Relaxed point defects in SrNb2O4 (Pmm2)

Each is one defect in a periodic cell, named by the atoms that it adds and removes. Nearby atoms may have rearranged, and its site needn't be the most stable one. Unless it was free, the lattice is the bulk crystal's, which may come from another functional.

Nb in place of one O atom (Nb17O31Sr8, charge -2, atomic moments summing to 2.1 μB), loosely relaxed in r2SCAN:
56
Lattice="-5.8768 -6.2784 5.0871 5.8768 -6.2784 5.0871 -5.8768 6.2784 5.0871" pbc="T T T"
Sr -0.018 -0.007 1.092
O -0.005 -1.866 2.584
O -2.938 1.839 2.552
Sr -2.942 0.006 4.055
Nb -0.009 -3.162 4.246
Nb -2.938 -3.123 4.24
Nb 2.939 -3.153 4.258
O -4.398 -1.747 5.027
O -1.479 -1.745 5.025
O -4.372 -4.51 5.137
O -1.508 -4.518 5.136
O 1.471 -4.492 5.107
O 1.436 -1.835 5.106
O -4.388 1.792 5.109
O -4.394 4.487 5.128
Sr -5.818 -0.01 6.089
Sr -0.06 -0.009 6.09
Sr 0.027 -6.286 6.173
Nb -7.367 -3.126 6.807
Nb -4.428 -3.064 6.794
Nb -1.452 -3.064 6.794
Nb 1.488 -3.125 6.807
Nb -7.35 3.132 6.797
Nb -4.398 3.132 6.819
Nb -2.929 -5.277 6.978
O 2.939 -8.112 7.608
O -2.94 -1.802 7.629
O -2.939 -8.118 7.673
O 0.003 -8.14 7.672
O -5.946 -4.39 7.661
O 0.065 -4.39 7.663
O -5.957 -1.768 7.725
O 0.078 -1.768 7.726
O -5.88 1.806 7.667
O -2.936 1.813 7.651
Sr -8.828 -0.013 9.073
Sr -2.937 -0.039 9.225
Nb 0.007 -9.437 9.332
Nb -2.939 -3.21 9.28
Nb -5.886 -3.124 9.338
Nb 0.012 -3.126 9.34
Nb -8.814 -3.131 9.354
Sr -2.944 -6.309 9.625
O -1.468 -10.771 10.192
O -1.438 -8.111 10.195
O -7.361 -4.485 10.195
O -4.45 -4.476 10.221
O -1.423 -4.477 10.217
O -7.36 -1.787 10.214
O -4.422 -1.807 10.187
O -1.453 -1.809 10.187
Nb -7.356 -3.143 11.906
Nb -4.404 -3.145 11.883
O -2.938 -8.109 12.708
O -2.937 -4.444 12.699
O -5.874 -4.471 12.754

O in place of one Sr atom (Nb16O33Sr7, charge -2), loosely relaxed in r2SCAN:
56
Lattice="-5.8768 -6.2784 5.0871 5.8768 -6.2784 5.0871 -5.8768 6.2784 5.0871" pbc="T T T"
O 0.044 -1.82 2.585
O -2.938 -1.681 2.601
O -2.936 1.683 2.602
Nb -0.005 -3.193 4.21
Nb 2.941 -3.208 4.221
Nb -2.935 -3.07 4.257
Nb -2.934 3.071 4.258
Sr -2.933 0.001 4.374
O 1.438 -4.591 5.045
O -4.365 -4.467 5.053
O -1.507 -4.467 5.052
O 1.482 -2.037 5.089
O -4.465 -1.815 5.104
O -1.408 -1.817 5.103
O -4.466 1.815 5.103
O -4.366 4.469 5.051
Sr -6.516 0 5.927
Sr -5.712 -6.278 6.126
Sr -0.157 -6.278 6.126
Nb -7.36 -3.288 6.787
Nb 1.49 -3.29 6.788
Nb -4.405 -3.122 6.798
Nb -1.467 -3.122 6.8
Nb -4.405 3.123 6.796
Nb -7.361 3.288 6.786
O -2.94 -8.201 7.618
O -2.938 -4.354 7.618
O -5.958 -1.864 7.574
O 0.08 -1.866 7.573
O -2.938 -1.807 7.576
O -2.937 1.808 7.575
O -5.958 1.865 7.574
O -0.046 -8.097 7.673
O -5.831 -4.458 7.673
O -0.044 -4.458 7.673
Sr -8.806 0 8.84
Sr -2.938 0.001 9.122
Nb 0.01 -9.471 9.299
Nb -5.882 -3.084 9.298
Nb -2.935 -3.069 9.307
Nb 0.009 -3.084 9.3
O -1.433 -10.869 10.13
O -7.385 -1.808 10.14
O -4.44 -1.686 10.131
O -1.435 -1.686 10.132
O -1.48 -8.314 10.174
O -7.283 -4.461 10.189
O -4.395 -4.24 10.175
O -1.479 -4.243 10.172
Sr -5.209 -6.278 11.03
O -2.921 -6.276 11.647
Nb -7.345 -3.154 11.886
Nb -4.387 -2.987 11.875
O -2.941 -8.372 12.702
O -5.797 -4.411 12.66
O -2.941 -4.185 12.703

O in place of one Sr atom (Nb16O33Sr7, charge -4), loosely relaxed in r2SCAN:
56
Lattice="-5.8768 -6.2784 5.0871 5.8768 -6.2784 5.0871 -5.8768 6.2784 5.0871" pbc="T T T"
O 0.047 -1.807 2.595
O -2.937 -1.662 2.605
O -2.936 1.663 2.605
Nb -0.011 -3.199 4.214
Nb 2.939 -3.218 4.213
Nb -2.937 -3.053 4.259
Nb -2.936 3.055 4.259
Sr -2.934 0 4.394
O 1.434 -4.614 5.051
O -4.354 -4.483 5.054
O -1.518 -4.484 5.055
O 1.48 -2.044 5.077
O -4.465 -1.793 5.112
O -1.406 -1.795 5.112
O -4.465 1.795 5.111
O -4.354 4.485 5.052
Sr -6.579 0 5.921
Sr -5.685 -6.278 6.128
Sr -0.181 -6.278 6.128
Nb -7.356 -3.292 6.785
Nb 1.482 -3.295 6.785
Nb -4.405 -3.119 6.789
Nb -1.47 -3.12 6.79
Nb -4.406 3.12 6.787
Nb -7.358 3.293 6.782
O -2.94 -8.189 7.635
O -2.937 -4.366 7.634
O -8.815 -2.106 7.649
O -5.963 -1.85 7.583
O -2.936 -1.782 7.583
O 0.087 -1.85 7.58
O -2.936 1.784 7.582
O -5.963 1.851 7.581
O -8.815 2.108 7.649
O -0.05 -8.083 7.684
O -5.826 -4.472 7.683
O -0.047 -4.473 7.684
Sr -8.808 0.001 8.751
Sr -2.938 0.001 9.135
Nb 0.015 -9.475 9.302
Nb -5.89 -3.079 9.303
Nb -2.937 -3.059 9.3
Nb 0.014 -3.08 9.3
O -1.427 -10.891 10.136
O -7.397 -1.792 10.144
O -4.444 -1.664 10.137
O -1.429 -1.664 10.137
O -1.477 -8.322 10.164
O -7.282 -4.483 10.197
O -4.396 -4.234 10.163
O -1.476 -4.235 10.161
Sr -5.148 -6.277 11.021
O -2.922 -6.277 11.552
Nb -7.348 -3.157 11.875
Nb -4.396 -2.983 11.871
O -5.79 -4.426 12.668

O in place of one Sr atom (Nb16O33Sr7, charge -3, atomic moments summing to 0.9 μB), relaxed in r2SCAN:
56
Lattice="-5.8768 -6.2784 5.0871 5.8768 -6.2784 5.0871 -5.8768 6.2784 5.0871" pbc="T T T"
O 0.033 -1.819 2.586
O -2.937 -1.713 2.582
O -2.935 1.714 2.582
Nb -0.005 -3.187 4.215
Nb 2.94 -3.181 4.213
Nb -2.937 -3.081 4.249
Nb -2.936 3.083 4.248
Sr -2.934 0.001 4.298
O 1.448 -4.575 5.057
O -4.365 -4.489 5.058
O -1.506 -4.49 5.058
O 1.477 -1.983 5.083
O -4.455 -1.786 5.101
O -1.416 -1.787 5.101
O -4.455 1.788 5.101
O -4.366 4.49 5.057
Sr -6.363 0.001 5.924
Sr -5.736 -6.278 6.135
Sr -0.132 -6.278 6.133
Nb -7.353 -3.251 6.779
Nb 1.48 -3.252 6.779
Nb -4.403 -3.123 6.786
Nb -1.47 -3.124 6.786
Nb -4.404 3.124 6.786
Nb -7.354 3.252 6.779
O -2.938 -8.179 7.622
O -2.936 -4.377 7.622
O -5.939 -1.838 7.59
O -2.935 -1.802 7.591
O 0.064 -1.839 7.589
O -5.939 1.839 7.59
O -2.935 1.804 7.591
O -0.032 -8.095 7.674
O -5.843 -4.459 7.673
O -0.03 -4.46 7.674
Sr -8.814 0 8.906
Sr -2.937 0.001 9.14
Nb 0.009 -9.465 9.302
Nb -5.882 -3.09 9.302
Nb -2.936 -3.096 9.3
Nb 0.009 -3.091 9.302
O -1.44 -10.853 10.142
O -7.385 -1.787 10.147
O -4.43 -1.702 10.144
O -1.442 -1.703 10.145
O -1.473 -8.261 10.17
O -7.292 -4.49 10.187
O -4.399 -4.294 10.17
O -1.472 -4.295 10.17
Sr -5.377 -6.277 11.017
O -2.931 -6.277 11.614
Nb -7.348 -3.153 11.873
Nb -4.398 -3.025 11.866
O -2.936 -8.306 12.708
O -5.813 -4.438 12.676
O -2.937 -4.25 12.708

O in place of one Nb atom (Nb15O33Sr8, charge -1), loosely relaxed in r2SCAN:
56
Lattice="-5.8768 -6.2784 5.0871 5.8768 -6.2784 5.0871 -5.8768 6.2784 5.0871" pbc="T T T"
O 0.038 -1.85 2.562
O -2.919 1.856 2.596
Sr -2.918 -0.018 4.064
Nb -2.926 -3.137 4.157
Nb 0.066 -3.136 4.223
O -1.404 -4.441 4.936
O -1.411 -1.832 4.947
O -4.39 -4.459 5.054
O -4.39 -1.817 5.056
O -4.354 1.807 5.138
O -4.354 4.472 5.135
O 1.466 -4.482 5.167
O 1.464 -1.794 5.169
Sr -5.84 -6.243 6.095
Sr -5.845 -0.04 6.101
Sr -0.21 -6.239 6.259
Sr -0.214 -0.042 6.266
Nb -1.518 -3.142 6.659
Nb -4.258 -3.149 6.809
Nb -7.26 3.141 6.769
Nb -7.298 -3.143 6.882
Nb 1.477 -3.138 6.855
Nb -4.339 3.14 6.859
O -2.7 -4.68 7.109
O -2.717 -1.627 7.144
O 2.972 -8.136 7.541
O -2.937 -8.087 7.742
O -5.836 -4.481 7.71
O -0.027 -4.391 7.746
O -8.792 -1.855 7.684
O -0.03 -1.888 7.749
O -5.815 -1.819 7.714
O -2.935 1.81 7.744
O -5.839 1.854 7.65
O -0.06 -8.13 7.776
O -3.889 -3.196 8.741
Sr -3.121 -5.75 9.158
Sr -3.101 -0.48 9.171
Sr -8.794 0.021 9.155
Nb -2.934 -9.414 9.426
Nb -0.02 -9.416 9.414
Nb -8.779 -3.138 9.386
Nb -5.79 -3.147 9.44
Nb 0.058 -3.139 9.423
O -7.364 -4.463 10.238
O -7.365 -1.815 10.238
O -1.466 -10.752 10.275
O -1.462 -8.087 10.283
O -1.308 -4.475 10.259
O -1.309 -1.801 10.26
O -4.656 -1.685 10.542
O -4.668 -4.603 10.569
Nb -4.53 -3.137 11.941
Nb -7.399 -3.138 11.978
O -2.904 -4.415 12.63
O -5.939 -4.423 12.867

O in place of one Nb atom (Nb15O33Sr8, charge -3, atomic moments summing to 1.7 μB), loosely relaxed in r2SCAN:
56
Lattice="-5.8768 -6.2784 5.0871 5.8768 -6.2784 5.0871 -5.8768 6.2784 5.0871" pbc="T T T"
O 0.031 -1.838 2.564
O -2.895 1.847 2.599
Sr -2.928 -0.014 4.108
Nb -2.913 -3.139 4.191
Nb 0.054 -3.139 4.22
O -1.397 -4.465 4.954
O -1.4 -1.813 4.958
O -4.396 -4.463 5.059
O -4.396 -1.815 5.059
O -4.369 1.788 5.13
O -4.37 4.49 5.13
O 1.478 -4.485 5.155
O 1.476 -1.794 5.156
Sr -5.848 -6.255 6.104
Sr -5.849 -0.026 6.106
Sr -0.218 -6.241 6.251
Sr -0.218 -0.04 6.253
Nb -1.46 -3.141 6.71
Nb -4.232 -3.142 6.807
Nb 1.504 -3.14 6.842
Nb -7.331 3.139 6.759
Nb -4.364 3.138 6.845
Nb -7.281 -3.141 6.879
O -2.735 -4.708 7.098
O -2.741 -1.58 7.109
O 2.954 -8.108 7.611
O -2.939 -8.094 7.732
O -5.821 -4.477 7.715
O 0.031 -4.417 7.71
O 0.029 -1.864 7.711
O -8.772 -1.847 7.687
O -5.816 -1.808 7.716
O -5.844 1.837 7.651
O -2.938 1.813 7.732
O -0.057 -8.117 7.771
O -3.877 -3.156 8.745
Sr -3.117 -5.705 9.155
Sr -3.112 -0.559 9.158
Sr -8.804 0.014 9.198
Nb -2.928 -9.417 9.414
Nb -0.012 -9.418 9.396
Nb -8.797 -3.139 9.387
Nb -0.002 -3.14 9.384
Nb -5.784 -3.142 9.454
O -7.373 -4.462 10.241
O -7.375 -1.817 10.243
O -1.455 -10.752 10.275
O -1.455 -8.086 10.278
O -1.329 -4.526 10.256
O -1.331 -1.754 10.257
O -4.689 -4.629 10.536
O -4.687 -1.653 10.526
Nb -4.459 -3.139 11.945
Nb -7.389 -3.14 11.977
O -2.922 -4.449 12.699
O -5.933 -4.44 12.86

O in place of one Nb atom (Nb15O33Sr8, charge -5), loosely relaxed in r2SCAN:
56
Lattice="-5.8768 -6.2784 5.0871 5.8768 -6.2784 5.0871 -5.8768 6.2784 5.0871" pbc="T T T"
O -2.924 -1.809 2.561
O 0.043 -1.816 2.577
O -2.882 1.839 2.605
Sr -2.934 -0.018 4.135
Nb -2.906 -3.139 4.205
Nb 0.048 -3.14 4.219
O -1.39 -4.491 4.954
O -1.393 -1.788 4.958
O -4.409 -4.467 5.052
O -4.41 -1.811 5.051
O -4.366 1.758 5.136
O -4.368 4.519 5.136
O 1.487 -4.496 5.153
O 1.486 -1.784 5.153
Sr -5.85 -6.269 6.111
Sr -5.849 -0.013 6.112
Sr -0.221 -6.236 6.244
Sr -0.221 -0.044 6.246
Nb -1.418 -3.141 6.743
Nb -4.213 -3.142 6.795
Nb 1.521 -3.139 6.839
Nb -7.371 3.139 6.756
Nb -4.385 3.138 6.837
Nb -7.275 -3.141 6.878
O -2.764 -4.751 7.072
O -2.771 -1.535 7.082
O -8.801 1.81 7.649
O -2.941 -8.098 7.728
O -5.825 -4.481 7.713
O 0.077 -4.435 7.698
O -8.758 -1.839 7.692
O -5.818 -1.806 7.714
O 0.076 -1.845 7.699
O -5.833 1.814 7.664
O -2.939 1.817 7.729
O -0.067 -8.094 7.771
O -3.879 -3.156 8.735
Sr -3.106 -5.654 9.15
Sr -3.101 -0.608 9.154
Sr -8.811 0.018 9.224
Nb -2.931 -9.417 9.411
Nb -0.013 -9.418 9.376
Nb -8.811 -3.139 9.393
Nb -0.037 -3.14 9.359
Nb -5.783 -3.142 9.463
O -7.382 -4.464 10.246
O -7.384 -1.815 10.247
O -1.455 -10.755 10.275
O -1.454 -8.083 10.279
O -1.338 -4.571 10.259
O -1.341 -1.71 10.259
O -4.712 -4.651 10.509
O -4.709 -1.63 10.499
Nb -4.409 -3.139 11.946
Nb -7.384 -3.14 11.976
O -5.944 -4.463 12.86

O in place of one Nb atom (Nb15O33Sr8, charge -2, atomic moments summing to 0.8 μB), loosely relaxed in r2SCAN:
56
Lattice="-5.8768 -6.2784 5.0871 5.8768 -6.2784 5.0871 -5.8768 6.2784 5.0871" pbc="T T T"
O 0.038 -1.841 2.571
O -2.898 1.849 2.599
Sr -2.925 -0.019 4.087
Nb -2.918 -3.139 4.175
Nb 0.06 -3.139 4.23
O -1.402 -4.452 4.954
O -1.404 -1.826 4.958
O -4.394 -4.461 5.057
O -4.394 -1.817 5.057
O -4.365 1.792 5.129
O -4.366 4.485 5.129
O 1.476 -4.484 5.16
O 1.474 -1.795 5.16
Sr -5.85 -6.251 6.1
Sr -5.851 -0.03 6.102
Sr -0.217 -6.238 6.253
Sr -0.218 -0.042 6.255
Nb -1.471 -3.141 6.704
Nb -4.238 -3.142 6.808
Nb 1.501 -3.14 6.845
Nb -7.272 3.139 6.765
Nb -4.355 3.139 6.848
Nb -7.287 -3.141 6.88
O -2.728 -4.687 7.105
O -2.734 -1.6 7.115
O 2.96 -8.131 7.569
O -2.939 -8.092 7.734
O -5.819 -4.475 7.714
O 0.014 -4.411 7.717
O -8.775 -1.85 7.687
O 0.013 -1.869 7.718
O -5.815 -1.81 7.716
O -5.837 1.84 7.658
O -2.938 1.812 7.735
O -0.06 -8.128 7.775
O -3.878 -3.155 8.75
Sr -3.119 -5.72 9.152
Sr -3.115 -0.546 9.155
Sr -8.802 0.019 9.176
Nb -2.929 -9.417 9.419
Nb -0.018 -9.418 9.408
Nb -8.791 -3.139 9.385
Nb -5.789 -3.142 9.447
Nb 0.021 -3.14 9.393
O -7.37 -4.462 10.238
O -7.372 -1.817 10.239
O -1.458 -10.753 10.276
O -1.458 -8.085 10.28
O -1.334 -4.479 10.266
O -1.336 -1.8 10.266
O -4.676 -1.673 10.546
O -4.678 -4.61 10.554
Nb -4.51 -3.139 11.948
Nb -7.397 -3.14 11.976
O -2.916 -4.426 12.657
O -5.937 -4.429 12.863

O in place of one Nb atom (Nb15O33Sr8, charge -4, atomic moments summing to 0.8 μB), loosely relaxed in r2SCAN:
56
Lattice="-5.8768 -6.2784 5.0871 5.8768 -6.2784 5.0871 -5.8768 6.2784 5.0871" pbc="T T T"
O -2.924 -1.826 2.538
O 0.038 -1.826 2.576
O -2.881 1.843 2.604
Sr -2.932 -0.017 4.123
Nb -2.909 -3.139 4.202
Nb 0.048 -3.14 4.229
O -1.395 -4.476 4.96
O -1.397 -1.803 4.963
O -4.405 -4.465 5.055
O 1.485 -4.489 5.15
O -4.406 -1.814 5.054
O 1.484 -1.791 5.15
O -4.371 1.765 5.13
O -4.372 4.512 5.13
Sr -5.854 -6.265 6.108
Sr -5.853 -0.016 6.109
Sr -0.22 -6.234 6.246
Sr -0.22 -0.046 6.246
Nb -1.42 -3.14 6.747
Nb -4.219 -3.141 6.8
Nb 1.519 -3.14 6.837
Nb -7.332 3.138 6.759
Nb -4.377 3.138 6.836
Nb -7.275 -3.141 6.877
O -2.758 -4.726 7.083
O -2.762 -1.558 7.089
O -8.8 1.826 7.626
O -2.942 -8.095 7.726
O -5.818 -4.477 7.714
O 0.07 -4.433 7.701
O -8.758 -1.844 7.691
O -5.816 -1.806 7.715
O 0.069 -1.847 7.702
O -5.838 1.824 7.664
O -2.941 1.815 7.727
O -0.062 -8.11 7.77
O -3.877 -3.148 8.744
Sr -3.109 -5.668 9.146
Sr -3.108 -0.603 9.148
Sr -8.809 0.016 9.212
Nb -2.929 -9.418 9.408
Nb -0.015 -9.418 9.389
Nb -8.806 -3.139 9.393
Nb -0.024 -3.14 9.36
Nb -5.786 -3.141 9.458
O -7.377 -4.464 10.243
O -7.379 -1.816 10.245
O -1.455 -10.754 10.273
O -1.455 -8.083 10.276
O -1.349 -4.526 10.268
O -1.351 -1.754 10.268
O -4.7 -4.636 10.524
O -4.7 -1.645 10.519
Nb -4.449 -3.14 11.947
Nb -7.391 -3.14 11.976
O -5.939 -4.448 12.858

One interstitial Sr atom (Nb40O80Sr21, charge +2), relaxed in r2SCAN:
141
Lattice="0 12.5568 0 5.8768 6.2784 -10.1742 -11.7536 6.2784 -5.0871" pbc="T T T"
Sr -6.013 12.557 -14.546
Sr -5.883 18.835 -14.202
Nb -4.403 15.652 -13.525
Nb -4.403 22.018 -13.525
O -5.901 10.805 -12.701
O -2.939 10.84 -12.675
O 0.023 10.808 -12.7
O -5.902 14.308 -12.702
O -2.939 14.274 -12.675
O 0.023 14.305 -12.701
O -2.938 16.927 -12.67
O -5.865 16.963 -12.668
O -0.007 16.964 -12.672
O -5.865 20.706 -12.668
O -2.937 20.744 -12.67
O -0.006 20.706 -12.672
Sr -4.49 12.557 -11.775
Sr -1.39 12.556 -11.775
Sr 2.958 12.557 -11.154
Sr -2.932 18.835 -11.19
Sr 2.825 18.836 -11.219
Nb -5.883 9.435 -10.988
Nb 0.008 9.438 -10.99
Nb 2.928 9.434 -10.99
Nb -2.937 9.491 -10.966
Nb -2.937 15.622 -10.967
Nb -5.883 15.678 -10.988
Nb 0.007 15.675 -10.99
Nb 2.928 15.68 -10.99
O -1.481 8.111 -10.154
O 4.361 8.089 -10.178
O -4.389 17.003 -10.153
O -1.481 17.002 -10.153
O 4.361 17.024 -10.177
O -4.389 20.667 -10.153
O 1.46 8.088 -10.147
O -7.343 10.772 -10.128
O -4.446 10.793 -10.099
O -1.429 10.794 -10.099
O 1.468 10.778 -10.128
O 4.407 10.757 -10.13
O -7.343 14.34 -10.128
O -4.446 14.319 -10.099
O -1.429 14.319 -10.1
O 1.468 14.336 -10.129
O 4.407 14.356 -10.132
O -7.338 17.03 -10.142
O 1.46 17.026 -10.147
O -7.338 20.639 -10.143
Sr -5.845 18.834 -9.155
Sr -0.018 18.835 -9.148
Sr -5.95 12.556 -8.939
Sr 0.07 12.557 -8.936
Nb -7.349 9.41 -8.431
Nb -4.4 9.424 -8.43
Nb -1.467 9.426 -8.43
Nb 1.477 9.41 -8.43
Nb 4.396 9.402 -8.441
Nb -7.349 15.702 -8.431
Nb -4.4 15.689 -8.43
Nb -1.467 15.687 -8.43
Nb 1.477 15.703 -8.43
Nb 4.396 15.711 -8.441
O -8.814 8.122 -7.611
O -5.868 8.101 -7.575
O -2.931 8.13 -7.62
O -0.002 8.102 -7.577
O 2.937 8.115 -7.61
O -8.802 10.718 -7.593
O -2.933 10.716 -7.593
O 2.944 10.711 -7.601
O -8.802 14.396 -7.593
O -2.932 14.398 -7.594
O 2.943 14.403 -7.601
O -8.814 16.991 -7.61
O -5.869 17.011 -7.574
O -2.932 16.984 -7.62
O -0.002 17.01 -7.577
O 2.937 16.999 -7.61
O -5.879 10.699 -7.54
O 0.012 10.697 -7.538
O -5.879 14.413 -7.54
O 0.013 14.416 -7.538
Sr -2.809 6.278 -6.129
Sr 2.927 6.278 -6.071
Sr -2.936 12.557 -6.055
Sr 2.958 12.557 -6.05
Sr -8.816 18.835 -6.104
Sr -8.839 12.556 -6.043
Nb -8.813 9.407 -5.897
Nb -5.87 9.405 -5.901
Nb -2.924 9.42 -5.899
Nb 0.009 9.403 -5.892
Nb 2.944 9.41 -5.894
Nb -8.813 15.706 -5.897
Nb -5.87 15.708 -5.901
Nb -2.924 15.693 -5.9
Nb 0.009 15.711 -5.892
Nb 2.944 15.703 -5.894
O -10.288 8.059 -5.068
O -7.346 8.052 -5.066
O -4.358 8.077 -5.088
O -4.358 17.037 -5.088
O -10.287 17.054 -5.068
O -7.346 17.061 -5.065
O -1.459 4.481 -5.044
O 1.482 4.487 -5.042
O -1.459 8.075 -5.045
O 1.482 8.07 -5.043
O -10.277 10.741 -5.031
O -7.351 10.737 -5.035
O -4.405 10.75 -5.045
O -1.462 10.754 -5.046
O 1.482 10.75 -5.048
O -10.277 14.372 -5.031
O -7.351 14.376 -5.036
O -4.405 14.364 -5.046
O -1.462 14.359 -5.047
O 1.481 14.364 -5.049
Sr -5.74 6.279 -4.367
Sr 0.009 12.557 -4.055
Sr 0.014 6.278 -4.031
Sr -5.882 12.557 -4.045
Nb -7.351 9.373 -3.351
Nb -4.394 9.393 -3.358
Nb -7.35 15.74 -3.351
Nb -4.394 15.72 -3.358
Nb -1.468 3.144 -3.345
Nb 1.479 3.144 -3.344
Nb -1.468 9.413 -3.345
Nb 1.479 9.413 -3.344
O -2.931 4.449 -2.524
O 0.007 4.446 -2.48
O -2.931 8.109 -2.524
O 0.007 8.11 -2.48
O -2.95 10.698 -2.526
O 0.001 10.722 -2.481
O -2.949 14.417 -2.526
O 0.001 14.392 -2.481
Nb -0.002 3.145 -0.821
Nb -0.002 9.412 -0.821
